Relaxed surfaces of Na5WSbSe8 (I-4m2)

Miller indices refer to the conventional cell with roughly a = 10.4 Å, c = 14.9 Å. A slab's termination, or an adsorbate's site, needn't be the most stable one. Unless it was free, the lattice is the bulk crystal's, which may come from another functional.

A (001) slab (20 Na, 4 Sb, 32 Se and 4 W atoms), relaxed in r2SCAN+rVV10 with the first 22 atoms held:
60
Lattice="10.379 0 0 0 10.379 0 0 0 29.0369" pbc="T T F"
Na 0 0 12.698
Sb 5.189 0 12.712
Na 2.807 2.807 12.698
Na 7.572 2.807 12.698
Sb 0 5.189 12.685
Na 2.807 7.572 12.698
Na 7.572 7.572 12.698
Se 3.075 0 14.065
Se 7.304 0 14.065
Se 1.978 5.189 14.184
Se 8.401 5.189 14.184
Se 5.189 3.316 14.853
Se 5.189 7.063 14.853
Se 0 1.893 15.253
Se 0 8.486 15.253
W 5.189 5.189 16.233
Na 2.978 2.212 16.42
Na 7.401 2.212 16.42
Na 0 5.189 16.42
Na 2.978 8.167 16.42
Na 7.401 8.167 16.42
W 0 0 16.606
Se 0 1.891 7.239
Se 0 8.488 7.239
Se 5.189 3.273 7.704
Se 5.189 7.106 7.704
W 0 0 8.57
W 5.189 5.189 9.022
Na 5.189 0 9.098
Na 2.235 2.838 9.091
Na 8.144 2.838 9.091
Na 2.235 7.541 9.091
Na 8.144 7.541 9.091
Se 1.915 0 9.929
Se 8.464 0 9.929
Se 3.308 5.189 10.399
Se 7.071 5.189 10.399
Se 5.189 1.976 11.175
Se 5.189 8.403 11.175
Se 0 3.087 11.275
Se 0 7.292 11.275
Se 3.282 5.189 17.552
Se 7.097 5.189 17.552
Se 1.873 0 17.969
Se 8.506 0 17.969
Se 0 3.175 18.65
Se 0 7.204 18.65
Se 5.189 2.103 18.839
Se 5.189 8.276 18.839
Na 5.189 5.189 19.95
Sb 0 5.189 20.119
Sb 5.189 0 20.273
Na 2.401 2.426 20.259
Na 7.978 2.426 20.259
Na 2.401 7.953 20.259
Na 7.978 7.953 20.259
Se 2.12 5.189 21.418
Se 8.259 5.189 21.418
Se 3.143 0 21.63
Se 7.236 0 21.63

A (100) slab (20 Na, 4 Sb, 32 Se and 4 W atoms), relaxed in r2SCAN+rVV10 with the first 16 atoms held:
60
Lattice="10.379 0 0 0 14.8861 0 0 0 24.7747" pbc="T T F"
Se 5.189 4.888 11.686
Se 5.189 12.731 11.666
Se 0 8.929 11.771
Se 0 1.367 11.907
Na 2.212 3.722 12.004
Na 8.167 3.722 12.004
Na 2.807 0 12.175
Na 7.572 0 12.175
Na 2.383 7.443 12.599
Na 7.996 7.443 12.599
Na 2.978 11.165 12.77
Na 7.401 11.165 12.77
Se 5.189 8.81 12.868
Se 5.189 1.486 13.004
Se 0 5.288 13.109
Se 0 12.331 13.089
Se 0 1.461 7.725
Se 0 8.718 7.681
Se 5.189 12.746 7.766
Na 3.048 14.726 7.816
Na 7.331 14.726 7.816
Se 5.189 4.777 7.859
Na 1.97 3.909 8.136
Na 8.409 3.909 8.136
Na 0 10.986 9.571
Sb 0 7.454 9.745
W 5.189 11.427 9.726
Sb 0 0.01 9.828
Se 3.342 2.078 9.807
Se 7.037 2.078 9.807
W 5.189 3.515 9.8
Na 5.189 7.505 9.845
Se 3.325 10.056 9.759
Se 7.054 10.056 9.759
Se 1.903 13.313 9.865
Se 8.476 13.313 9.865
Se 2.097 6.052 9.966
Se 8.282 6.052 9.966
Se 3.093 13.495 14.809
Se 7.286 13.495 14.809
Na 0 0.062 14.93
Se 3.287 5.87 14.909
Se 7.092 5.87 14.909
Sb 5.189 7.453 14.946
Sb 5.189 0.011 15.03
Se 1.865 2.613 15.016
Se 8.514 2.613 15.016
W 0 3.984 15.048
Se 1.847 9.521 14.967
Se 8.532 9.521 14.967
W 0 10.958 14.975
Na 5.189 3.543 15.204
Na 3.219 11.353 16.639
Na 7.16 11.353 16.639
Se 0 12.22 16.915
Se 0 5.303 17.008
Na 2.141 7.283 16.959
Na 8.238 7.283 16.959
Se 5.189 1.275 17.093
Se 5.189 8.904 17.05

A (001) slab (20 Na, 4 Sb, 32 Se and 4 W atoms), relaxed in r2SCAN+rVV10 with the first 26 atoms held:
60
Lattice="10.379 0 0 0 10.379 0 0 0 29.7061" pbc="T T F"
Se 5.189 1.978 11.882
Se 5.189 8.401 11.882
Se 0 3.075 12
Se 0 7.304 12
Na 0 0 13.367
Sb 5.189 0 13.381
Na 2.807 2.807 13.367
Na 7.572 2.807 13.367
Sb 0 5.189 13.354
Na 2.807 7.572 13.367
Na 7.572 7.572 13.367
Se 3.075 0 14.735
Se 7.304 0 14.735
Se 1.978 5.189 14.853
Se 8.401 5.189 14.853
Se 5.189 3.316 15.522
Se 5.189 7.063 15.522
Se 0 1.893 15.922
Se 0 8.486 15.922
W 5.189 5.189 16.902
Na 2.978 2.212 17.089
Na 7.401 2.212 17.089
Na 0 5.189 17.089
Na 2.978 8.167 17.089
Na 7.401 8.167 17.089
W 0 0 17.275
Se 10.284 1.932 7.771
Se 10.284 8.447 7.771
Se 5.578 3.282 8.332
Se 5.578 7.097 8.332
Se 2.853 0 8.604
W 0.09 0 9.018
Na 2.549 2.774 9.516
Na 2.549 7.604 9.516
W 5.413 5.189 9.645
Na 5.625 0 9.789
Na 8.303 2.894 9.81
Na 8.303 7.485 9.81
Se 8.707 0 10.606
Se 1.85 0 10.748
Se 3.378 5.189 10.814
Se 7.132 5.189 11.208
Se 3.279 5.189 18.234
Se 7.13 5.189 18.162
Se 8.499 0 18.62
Se 1.865 0 18.675
Se 10.245 3.177 19.331
Se 10.245 7.202 19.331
Se 5.148 2.1 19.484
Se 5.148 8.279 19.484
Na 5.364 5.189 20.531
Na 2.467 2.688 20.599
Na 2.467 7.691 20.599
Sb 10.214 5.189 20.803
Na 7.821 2.388 20.926
Na 7.821 7.991 20.926
Sb 4.927 0 21.036
Se 1.952 5.189 22.108
Se 8.095 5.189 22.097
Se 7.095 0 22.266

A (110) slab (20 Na, 4 Sb, 32 Se and 4 W atoms), relaxed in r2SCAN+rVV10 with the first 22 atoms held:
60
Lattice="10.4528 0 0 -0.1471 10.4517 0 0 0 28.6621" pbc="T T F"
Na 5.153 5.226 12.118
Na 7.422 2.227 12.418
Sb 2.586 2.603 12.418
Na -0.074 5.226 12.418
Sb 7.72 7.848 12.418
Na 2.883 8.225 12.418
Na 0 0 12.718
Se 0.536 2.66 13.817
Se 9.769 7.792 13.817
Se 4.6 2.717 13.913
Se 5.706 7.734 13.913
Se 7.912 4.385 14.749
Se 2.394 6.066 14.749
Se 7.988 0.57 14.763
Se 2.317 9.882 14.763
Na 5.226 0 15.546
Na 2.366 2.399 16.088
W 7.936 2.482 16.088
Na 5.153 5.226 16.088
W 2.37 7.97 16.088
Na 7.94 8.052 16.088
Na -0.074 5.226 16.629
Se 8.066 4.561 7.227
Se 2.24 5.89 7.227
Se 7.871 0.774 7.35
Se 2.435 9.678 7.35
W 7.851 2.708 8.602
W 2.455 7.744 8.602
Na 3.142 3.179 8.745
Na 7.164 7.272 8.745
Na 0 0 9.021
Na -0.074 5.226 9.001
Na 5.226 0 9.735
Se 5.846 2.855 9.818
Se 4.46 7.597 9.818
Se 9.628 2.638 10.124
Se 0.678 7.814 10.124
Se 2.534 0.659 10.828
Se 7.771 9.793 10.828
Se 2.487 4.694 11.031
Se 7.819 5.757 11.031
Se 9.841 2.437 17.412
Se 6.026 2.474 17.388
Se 0.464 8.015 17.412
Se 4.28 7.978 17.388
Se 2.643 4.603 18.217
Se 7.663 5.849 18.217
Se 2.704 0.57 18.435
Se 7.602 9.882 18.435
Na 0 0 19.686
Sb 2.636 2.628 19.835
Na 8.77 3.687 19.845
Na 5.153 5.226 19.752
Na 1.536 6.765 19.845
Sb 7.67 7.824 19.835
Na 5.226 0 19.935
Se 4.717 2.733 21.149
Se 5.588 7.719 21.149
Se 0.599 2.596 21.22
Se 9.707 7.856 21.22

A (112) slab (20 Na, 4 Sb, 32 Se and 4 W atoms), relaxed in r2SCAN+rVV10 with the first 14 atoms held:
60
Lattice="10.4528 0 0 0 14.6781 0 0 0 25.2717" pbc="T T F"
Se 2.541 8.678 11.795
Se 7.8 5.164 12.047
Se 2.835 1.325 12.066
Se 7.952 12.407 12.062
Na 0.074 0.542 12.636
Na 5.3 3.37 12.636
Na 0.074 6.797 12.636
Na 5.3 7.339 12.636
Na 0.074 11.009 12.636
Na 5.3 11.309 12.636
Se 7.764 1.325 13.205
Se 2.8 5.164 13.224
Se 2.648 12.407 13.21
Se 8.059 8.678 13.476
Na 5.422 0.199 7.939
Se 7.838 5.466 7.999
Na 5.552 7.352 8.001
Se 2.832 8.558 7.968
Na 10.181 0.154 8.067
Se 7.818 13.03 8.097
Se 2.604 1.256 8.212
Se 5.793 2.411 9.846
Se 0.596 6.119 9.777
Se 10.031 9.87 9.782
Na 2.553 10.919 9.817
Sb 7.814 3.865 9.877
W 2.582 7.308 9.908
Se 6.034 9.637 9.925
Sb 7.966 11.227 9.864
Se 9.765 2.3 9.959
Se 4.344 5.8 10.113
Na 8.316 7.529 10.06
Se 4.5 13.218 10.118
W 2.68 14.663 10.176
Na 2.064 3.635 10.315
Se 0.748 13.378 10.331
Na 7.492 0.146 10.557
Na 8.563 3.76 14.507
Se 4.899 9.573 14.98
Se 0.903 9.344 15.134
Se 4.599 2.117 15.184
Se 0.654 2.175 15.159
Sb 2.66 3.64 15.179
Sb 2.816 10.935 15.205
Na 7.464 11.122 15.204
W 7.82 0.233 15.286
Se 9.632 13.435 15.35
Na 2.7 14.531 15.332
Se 6.205 6.045 15.504
Na 2.976 7.249 15.528
W 8.062 7.456 15.473
Se 5.919 13.649 15.514
Se 9.96 6.107 15.599
Se 7.938 1.843 17.005
Na 5.499 3.739 17.286
Se 8.053 8.92 17.267
Na 0.026 11.018 17.262
Se 2.637 12.268 17.272
Se 2.713 4.882 17.357
Na 0.015 3.69 17.465
